Relaxed point defects in Mg2VN3 (Cmc21)

Each is one defect in a periodic cell, named by the atoms that it adds and removes. Nearby atoms may have rearranged, and its site needn't be the most stable one. Unless it was free, the lattice is the bulk crystal's, which may come from another functional.

One N vacancy (Mg24N35V12, net moment 1 μB), relaxed in r2SCAN:
71
Lattice="-4.925 -8.6825 0 0 0 -10.0973 9.85 0 15.1459" pbc="T T T"
N -3.439 -7.616 -7.305
N -1.451 -4.722 -7.142
N 0.005 -2.112 -6.921
Mg -3.32 -7.708 -5.135
V 0 -1.936 -5.082
Mg -1.623 -4.832 -5.033
N -1.489 -6.87 -4.645
N 1.458 -1.039 -4.646
N 0.004 -3.671 -4.398
V -0.005 -3.844 -2.557
Mg -1.646 -6.765 -2.523
Mg 1.618 -0.952 -2.521
N -1.47 -4.734 -2.123
N 1.452 -4.719 -2.1
N 3.459 -1.823 -2.116
N -3.472 -7.624 -2.023
N -0.004 -7.896 -1.876
N -0.005 -2.112 -1.882
V 0.018 -7.744 -0.036
Mg -1.621 -4.831 -0.018
Mg 1.627 -4.838 0.01
V 0 -1.969 -0.038
Mg 3.308 -1.954 -0.01
Mg -3.263 -7.755 0.079
N 1.49 -6.873 0.407
N -1.43 -6.845 0.406
N 3.459 -3.97 0.424
N 1.466 -1.099 0.408
N -0.004 -3.697 0.652
N 4.918 -0.796 0.657
Mg 1.644 -6.766 2.529
Mg -1.59 -6.734 2.506
Mg 3.314 -3.877 2.523
V 0.005 -3.85 2.496
Mg 1.632 -0.989 2.507
V 4.923 -0.964 2.498
N 1.468 -4.735 2.933
N 6.388 -1.847 2.939
N 3.471 -7.628 3.021
N 3.468 -1.849 2.956
N 0.005 -7.907 3.172
N 4.925 -5.044 3.242
V -0.017 -7.741 5.01
Mg 1.617 -4.822 5.037
Mg 6.546 -1.949 5.048
Mg 3.265 -7.752 5.123
V 4.922 -4.791 5.065
Mg 3.294 -1.93 5.068
N 1.431 -6.841 5.451
N 3.451 -3.963 5.505
N 6.397 -3.972 5.511
N 8.386 -1.095 5.459
N 4.933 -0.792 5.7
V 4.925 -6.734 7.483
V 4.927 -0.95 7.543
Mg 1.592 -6.732 7.551
Mg 3.303 -3.859 7.609
Mg 6.547 -3.86 7.617
Mg 8.227 -0.983 7.558
N 3.44 -7.612 7.845
N 6.385 -1.827 7.999
N 4.924 -4.979 8.244
Mg 3.32 -7.709 10.015
V 4.927 -4.851 10.061
Mg 6.552 -1.938 10.107
N 6.393 -3.963 10.516
N 8.39 -1.043 10.497
N 4.927 -6.599 10.77
V 4.925 -6.76 12.626
Mg 6.536 -3.878 12.613
Mg 8.223 -0.957 12.622
